Relaxed surfaces of Fe2TeO5 (P21/c)

Miller indices refer to the conventional cell with roughly a = 7.8 Å, b = 5.0 Å, c = 11.0 Å, beta = 103.0°. A slab's termination, or an adsorbate's site, needn't be the most stable one. Unless it was free, the lattice is the bulk crystal's, which may come from another functional.

A (100) slab (16 Fe, 40 O and 8 Te atoms), relaxed in r2SCAN+U:
64
Lattice="4.955 0 0 0 10.8782 0 0 0 28.1084" pbc="T T F"
O 0.787 1.003 7.206
O 1.691 6.442 7.206
Te 1.858 2.493 7.688
Te 0.62 7.932 7.688
O 3.452 4.162 8.451
O 3.98 9.601 8.451
O 3.122 1.478 8.605
O 4.311 6.917 8.605
Fe 4.766 0.386 8.747
Fe 2.667 5.825 8.747
O 0.866 2.513 9.358
O 1.611 7.952 9.358
O 1.217 5.228 9.938
O 1.261 10.668 9.938
Fe 4.582 3.975 9.991
Fe 2.85 9.414 9.991
Fe 2.251 1.445 10.613
Fe 0.227 6.884 10.613
O 3.738 0.236 10.763
O 3.695 5.675 10.763
O 3.16 3.055 11.049
O 4.273 8.494 11.049
Fe 2.267 4.729 11.69
Fe 0.21 10.168 11.69
O 0.546 3.791 11.997
O 1.932 9.23 11.997
O 1.033 1.151 12.23
O 1.444 6.59 12.23
Te 4.701 2.419 12.986
Te 2.732 7.858 12.986
O 3.128 4.427 13.48
O 4.304 9.866 13.48
O 0.651 2.759 14.621
O 1.826 8.198 14.621
Te 2.223 4.766 15.116
Te 0.254 10.206 15.116
O 3.923 0.596 15.872
O 3.51 6.035 15.872
O 3.024 3.395 16.104
O 4.409 8.834 16.104
Fe 4.746 2.457 16.412
Fe 2.687 7.896 16.412
O 0.683 4.133 17.051
O 1.794 9.572 17.051
O 1.219 1.513 17.338
O 1.258 6.952 17.338
Fe 2.705 0.303 17.488
Fe 4.728 5.742 17.488
Fe 2.105 3.212 18.111
Fe 0.372 8.651 18.111
O 3.695 1.959 18.163
O 3.737 7.398 18.163
O 3.345 4.673 18.743
O 4.088 10.112 18.743
Fe 0.19 1.361 19.354
Fe 2.288 6.801 19.354
O 1.833 0.269 19.495
O 0.644 5.708 19.495
O 0.975 3.024 19.651
O 1.502 8.464 19.651
Te 4.336 4.694 20.414
Te 3.097 10.133 20.414
O 4.168 0.744 20.894
O 3.264 6.184 20.894

A (111) slab (24 Fe, 60 O and 12 Te atoms), relaxed in r2SCAN+U:
96
Lattice="9.1555 0 0 0.6128 11.9378 0 0 0 27.4988" pbc="T T F"
O 7.685 10.298 7.185
Te 9.47 9.988 7.432
O 5.253 9.48 8.31
Te 5.997 11.207 8.439
O 9.418 8.483 8.523
O 0.668 11.303 8.775
O 3.156 4.223 9
O 1.782 1.647 9.063
O 3.86 0.103 9.335
Fe 3.489 2.517 9.449
O 2.798 7.121 9.351
Fe 4.033 8.499 9.374
Fe 2.554 11.713 9.507
O 5.434 2.625 9.687
O 2.71 9.784 9.737
Fe 2.197 5.394 9.963
O 7.032 10.963 10.014
O 0.548 4.156 10.19
Fe 1.306 8.366 10.151
O 7.985 1.504 10.313
Fe 0.702 2.305 10.543
Fe 8.879 11.415 10.651
O 0.657 6.662 10.847
O 5.068 8.353 10.995
Te 6.966 8.362 11.009
O 1.029 0.174 11.14
Te 6.403 2.17 11.205
Fe 8.533 5.247 11.195
O 9.289 9.562 11.156
O 2.744 2.544 11.271
O 7.277 3.791 11.665
O 2.703 5.222 11.934
O 7.18 6.663 11.907
O 2.488 8.169 12.006
Te 3.375 9.745 12.488
O 0.44 2.381 12.604
O 7.051 9.34 12.605
O 8.705 11.708 12.66
Fe 1.457 6.656 12.801
Te 2.819 3.523 12.867
Fe 0.846 0.52 13.043
O 4.695 3.5 12.983
O 9.2 5.209 13.038
Fe 9.08 9.72 13.144
O 2.756 0.951 13.537
O 9.264 7.859 13.541
O 1.843 10.412 13.455
Fe 8.396 3.447 13.608
Fe 7.844 6.574 13.892
O 6.976 2.163 13.958
O 4.328 9.07 13.963
O 5.855 11.547 14.044
Fe 7.161 0.301 14.355
O 7.04 4.812 14.461
O 2.39 6.522 14.517
Fe 6.239 9.501 14.456
Te 4.266 6.499 14.633
Fe 5.628 3.366 14.699
O 8.148 10.251 14.84
O 0.034 0.681 14.894
O 6.645 7.64 14.896
Te 3.709 0.276 15.012
O 4.597 1.852 15.494
O 9.061 3.359 15.592
O 4.382 4.8 15.566
O 8.963 6.23 15.834
O 4.341 7.478 16.229
O 6.952 0.459 16.343
Fe 7.707 4.775 16.304
Te 0.682 7.852 16.294
O 6.056 9.848 16.36
Te 0.119 1.66 16.491
O 2.017 1.668 16.505
O 6.427 3.359 16.652
Fe 7.974 10.544 16.849
Fe 6.383 7.716 16.956
O 8.256 8.518 17.187
Fe 5.779 1.656 17.349
O 6.537 5.866 17.309
Fe 4.888 4.627 17.537
O 0.666 10.997 17.486
O 4.374 0.238 17.763
O 1.65 7.396 17.812
Fe 5.143 10.246 17.993
Fe 3.051 1.522 18.125
O 4.286 2.901 18.148
Fe 3.596 7.505 18.051
O 3.225 9.918 18.165
O 5.304 8.374 18.437
O 3.929 5.799 18.499
O 7.03 10.657 18.724
O 6.822 1.539 18.976
Te 1.7 10.752 19.061
O 1.831 0.541 19.189
Te 6.77 0.034 20.068
O 9.167 11.662 20.316

A (110) slab (24 Fe, 60 O and 12 Te atoms), relaxed in r2SCAN+U:
96
Lattice="9.1555 0 0 -2.0689 10.6796 0 0 0 26.9147" pbc="T T F"
O 3.083 3.07 7.25
O 5.13 7.629 7.545
Te 6.936 7.497 7.673
Fe 1.948 4.244 7.972
O 0.697 5.715 8.074
O 1.799 0.6 8.177
Fe 3.493 1.592 8.244
O 5.444 1.831 8.43
O 0.416 3.183 8.432
Te 3.462 9.126 8.351
O 2.677 7.494 8.651
O 7.234 9.063 8.686
Fe -0.691 4.669 8.945
O 1.874 10.13 8.892
O 7.133 6.227 9.093
Fe -0.028 9.685 9.244
O 7.964 0.883 9.424
Fe 0.7 1.623 9.422
O 2.666 4.855 9.728
Fe 1.452 6.562 9.773
Te 6.375 1.822 10.04
O 2.753 2.176 9.976
O 7.252 3.491 9.956
O 4.385 9.26 9.999
O 0.124 7.945 10.09
Fe 6.23 9.8 10.419
O 0.026 5.277 10.643
O -1 10.595 10.64
Fe -1.294 6.814 11.008
Te 2.816 3.603 11.201
O 0.463 2.467 11.289
O 4.698 3.649 11.271
O 6.64 8.202 11.454
O 2.344 7.061 11.593
Te 4.219 7.047 11.737
Fe -0.736 3.833 11.84
O 8.113 0.057 12.203
O 7.095 5.39 12.201
Fe 0.861 0.875 12.352
O 6.995 2.733 12.62
Te 0.725 8.791 12.616
O 2.744 1.514 12.668
O -0.196 7.16 12.741
Fe 5.686 4.16 12.88
O 4.353 8.535 12.879
O 4.386 5.801 13.22
Fe 6.399 9.025 13.298
O -0.814 9.747 13.334
O 5.217 0.413 13.582
Fe 7.159 1.135 13.618
O 0.017 4.359 13.696
O 0.05 1.626 14.037
Fe 7.873 6.001 14.036
O 4.599 3.001 14.175
O 1.659 8.646 14.249
Te 3.678 1.369 14.301
O 6.564 7.427 14.296
Fe 3.542 9.285 14.566
O 6.463 4.771 14.715
O 5.445 10.103 14.713
Fe 5.14 6.327 15.076
Te 0.184 3.113 15.18
O 2.059 3.099 15.324
O 6.918 1.958 15.462
O -0.294 6.511 15.645
O 3.941 7.693 15.627
Te 1.587 6.556 15.717
Fe 5.697 3.346 15.909
O 4.377 4.884 16.273
O 3.334 10.245 16.277
Fe 7.329 0.361 16.497
O 4.28 2.215 16.826
O 0.018 0.902 16.916
O 1.651 7.984 16.942
Te 7.184 8.338 16.876
O 6.307 6.669 16.959
Fe 2.952 3.598 17.144
O 1.737 5.305 17.19
Fe 3.703 8.538 17.495
O 5.595 9.277 17.492
Fe 4.431 0.475 17.672
O 6.426 3.934 17.823
O 2.529 0.029 18.022
Fe 5.094 5.491 17.971
O 6.325 1.097 18.229
O 1.73 2.665 18.268
O 3.988 6.978 18.484
O -1.04 8.328 18.486
Te 0.941 1.033 18.565
Fe 0.911 8.568 18.673
O 2.604 9.561 18.74
O 3.707 4.446 18.842
Fe 2.456 5.917 18.946
Te 6.625 2.663 19.243
O 8.431 2.533 19.367
O 1.321 7.091 19.667

A (11-1) slab (24 Fe, 60 O and 12 Te atoms), relaxed in r2SCAN+U:
96
Lattice="9.1555 0 0 4.4049 10.969 0 0 0 27.1801" pbc="T T F"
O 11.698 6.908 7.081
Te 4.335 6.705 7.245
Te 9.874 8.506 7.325
O 4.774 8.543 7.498
O 8.209 9.487 7.46
Fe 6.505 9.268 8.16
O 11.05 9.625 8.273
O 9.555 2.52 8.423
O 7.261 5.288 8.399
O 9.45 7.348 8.705
O 5.469 10.674 8.788
Fe 8.433 3.82 8.855
Fe 12.799 9.89 8.988
O 4.508 6.077 9.051
Fe 5.806 4.578 9.541
O 6.623 7.995 9.513
O 6.865 2.987 9.61
Fe 7.986 6.621 9.749
Fe 0.893 1.376 9.766
O 2.783 1.791 10.085
O 8.142 0.406 10.205
O 9.176 5.014 10.255
O 3.951 8.736 10.473
Fe 5.163 7.283 10.711
O 4.59 3.855 10.944
O 6.502 5.728 10.929
Fe 7.137 1.857 11.105
O 9.179 2.551 11.269
O 8.768 7.645 11.362
Te 10.634 7.722 11.35
O 5.214 1.208 11.462
Te 7.133 9.787 11.506
Te 3.649 2.362 11.628
O 10.787 9.552 11.756
O 5.603 10.88 11.758
Fe 12.882 10.201 11.923
Te 9.297 4.263 12.045
O 2.035 4.363 12.091
O 6.231 8.272 12.182
O 4.386 6.393 12.299
O 6.941 3.316 12.548
Fe 5.736 4.791 12.544
O 7.496 0.711 12.806
O 8.079 10.267 13.079
Fe 9.999 10.917 13.063
O 10.871 7.116 13.165
Fe 3.017 5.469 13.396
O 3.852 9.06 13.46
O 4.342 4.066 13.721
Fe 5.177 7.656 13.785
O 6.479 6.01 14.016
Fe 7.351 2.209 14.118
O 9.27 2.859 14.102
O 5.448 1.446 14.374
Fe 11.613 8.335 14.636
O 10.409 9.809 14.632
O 3.808 6.733 14.881
O 1.963 4.854 14.998
O 6.159 8.762 15.089
Te 8.052 8.863 15.135
Fe 4.468 2.925 15.258
O 2.591 2.245 15.422
O 6.562 3.574 15.424
Te 4.546 10.764 15.553
O 7.731 0.948 15.718
Te 10.217 3.339 15.675
Te 6.715 5.404 15.83
O 8.581 5.481 15.819
O 8.171 10.575 15.911
Fe 5.808 0.299 16.075
O 12.759 9.271 16.237
O 10.847 7.398 16.251
Fe 3.031 5.843 16.47
O 4.243 4.39 16.707
O 8.173 8.112 16.926
O 4.802 1.751 16.976
O 1.006 0.366 17.095
Fe 2.897 0.781 17.415
Fe 9.363 6.505 17.432
Fe 11.543 8.547 17.639
O 10.485 10.139 17.57
O 10.726 5.131 17.667
O 3.687 7.049 18.129
Fe 4.55 3.236 18.193
Fe 8.917 9.306 18.326
O 2.725 2.452 18.392
O 7.9 5.778 18.476
O 10.089 7.838 18.782
O 7.795 10.606 18.757
O 6.3 3.501 18.906
Fe 1.689 3.858 19.02
O 9.141 3.638 19.721
O 3.421 4.582 19.682
Te 7.475 4.619 19.855
Te 3.859 6.42 19.935
O 5.651 6.218 20.1
